Relaxed surfaces of Ni2ScGa (Fm-3m)

Miller indices refer to the conventional cell with roughly a = 6.0 Å. A slab's termination, or an adsorbate's site, needn't be the most stable one. Unless it was free, the lattice is the bulk crystal's, which may come from another functional.

A (110) slab (7 Ga, 14 Ni and 7 Sc atoms), relaxed in r2SCAN:
28
Lattice="4.2337 0 0 0 5.9873 0 0 0 27.6011" pbc="T T F"
Sc 0 0 7.298
Ga 0 2.994 7.467
Ni 2.117 1.674 7.608
Ni 2.117 4.313 7.608
Ga 2.117 0 9.477
Ni 0 1.42 9.484
Ni 0 4.567 9.484
Sc 2.117 2.994 9.657
Sc 0 0 11.658
Ni 2.117 1.47 11.707
Ga 0 2.994 11.686
Ni 2.117 4.517 11.707
Ga 2.117 0 13.801
Ni 0 1.483 13.801
Sc 2.117 2.994 13.801
Ni 0 4.504 13.801
Sc 0 0 15.943
Ni 2.117 1.47 15.894
Ga 0 2.994 15.915
Ni 2.117 4.517 15.894
Sc 2.117 2.994 17.944
Ga 2.117 0 18.125
Ni 0 1.42 18.117
Ni 0 4.567 18.117
Ni 2.117 1.674 19.993
Ni 2.117 4.313 19.993
Ga 0 2.994 20.135
Sc 0 0 20.303

A (111) slab (5 Ga, 10 Ni and 5 Sc atoms), relaxed in r2SCAN with the first 10 atoms held:
20
Lattice="4.2337 0 0 -2.1168 3.6665 0 0 0 31.3198" pbc="T T F"
Ni 2.117 1.222 11.771
Ga 0 0 12.635
Ni 0 2.444 13.499
Sc 2.117 1.222 14.364
Ni 0 0 15.228
Ga 0 2.444 16.092
Ni 2.117 1.222 16.956
Sc 0 0 17.82
Ni 0 2.444 18.685
Ga 2.117 1.222 19.549
Sc 0 0 7.432
Ni 0 2.444 8.403
Ga 2.117 1.222 9.123
Ni 0 0 9.948
Sc 0 2.444 10.909
Ni 0 0 20.321
Sc 0 2.444 21.299
Ni 2.117 1.222 22.609
Ga 0 0 23.055
Ni 0 2.444 23.604

A (331) slab (8 Ga, 16 Ni and 8 Sc atoms), relaxed in r2SCAN with the first 12 atoms held:
32
Lattice="4.2337 0 0 2.1168 9.2271 0 0 0 25.5453" pbc="T T F"
Ga 4.234 3.885 10.884
Ni 2.117 2.428 11.227
Sc 4.234 0.971 11.571
Ni 4.234 8.741 11.914
Ga 2.117 7.285 12.258
Ni 4.234 5.828 12.601
Sc 2.117 4.371 12.944
Ni 4.234 2.914 13.288
Ga 2.117 1.457 13.631
Ni 0 0 13.975
Sc 4.234 7.77 14.318
Ni 2.117 6.313 14.661
Sc 2.117 9.222 7.514
Ni 4.234 7.672 8.026
Ga 2.117 6.319 8.19
Sc 2.117 3.36 8.646
Ni 4.234 5.016 8.628
Ni 4.234 1.921 9.221
Ga 2.117 0.508 9.471
Ni 2.117 8.321 9.821
Sc 4.234 6.805 10.283
Ni 2.117 5.218 10.494
Ga 4.234 4.837 15.05
Ni 2.117 3.469 15.321
Sc 4.234 1.79 15.646
Ga 2.117 8.157 16.483
Ni 4.234 6.781 16.573
Ni 2.117 0.106 16.667
Ni 4.234 3.652 17.239
Sc 2.117 5.273 17.193
Ga 2.117 2.368 17.66
Ni 4.234 1.089 17.836

A (210) slab (16 Ga, 32 Ni and 16 Sc atoms), relaxed in r2SCAN:
64
Lattice="5.9873 0 0 0 13.3881 0 0 0 25.6105" pbc="T T F"
Sc 0 4.015 7.476
Ga 2.994 3.892 7.594
Ni 1.559 2.059 8.336
Ni 4.428 2.059 8.336
Sc 2.994 6.819 8.445
Ni 1.316 8.908 8.397
Ni 4.672 8.908 8.397
Sc 0 13.28 8.611
Ga 2.994 0.044 8.833
Ga 0 6.829 8.755
Ni 1.492 4.795 9.372
Ni 4.496 4.795 9.372
Ni 1.606 11.351 9.422
Ni 4.382 11.351 9.422
Ga 0 2.727 10.126
Ga 2.994 9.369 10.119
Sc 2.994 2.71 10.237
Sc 0 9.352 10.335
Ni 1.657 7.28 10.632
Ni 4.33 7.28 10.632
Ni 1.387 0.651 10.723
Ni 4.6 0.651 10.723
Ga 2.994 5.344 11.434
Sc 0 5.416 11.422
Ga 0 12.022 11.351
Sc 2.994 12.075 11.414
Ni 1.48 3.4 12.185
Ni 4.507 3.4 12.185
Ni 1.556 10.078 12.25
Ni 4.431 10.078 12.25
Sc 0 1.362 12.828
Ga 2.994 1.352 12.765
Ga 0 8.019 12.845
Sc 2.994 8.009 12.783
Ni 1.514 5.972 13.425
Ni 4.474 5.972 13.425
Ni 1.437 12.682 13.361
Ni 4.55 12.682 13.361
Ga 0 4.028 14.176
Sc 2.994 3.956 14.189
Sc 0 10.685 14.197
Ga 2.994 10.738 14.259
Ni 1.606 8.721 14.887
Ni 4.381 8.721 14.887
Ni 1.336 2.091 14.978
Ni 4.651 2.091 14.978
Sc 2.994 0.019 15.276
Sc 0 6.662 15.373
Ga 0 0.002 15.492
Ga 2.994 6.645 15.485
Ni 1.502 4.577 16.239
Ni 4.485 4.577 16.239
Ni 1.388 11.409 16.188
Ni 4.599 11.409 16.188
Ga 0 9.328 16.777
Ga 2.994 2.543 16.855
Sc 2.994 9.48 16.999
Ni 1.678 0.464 17.213
Ni 4.309 0.464 17.213
Sc 0 2.553 17.165
Ni 1.435 7.313 17.274
Ni 4.553 7.313 17.274
Ga 0 5.479 18.017
Sc 2.994 5.357 18.135
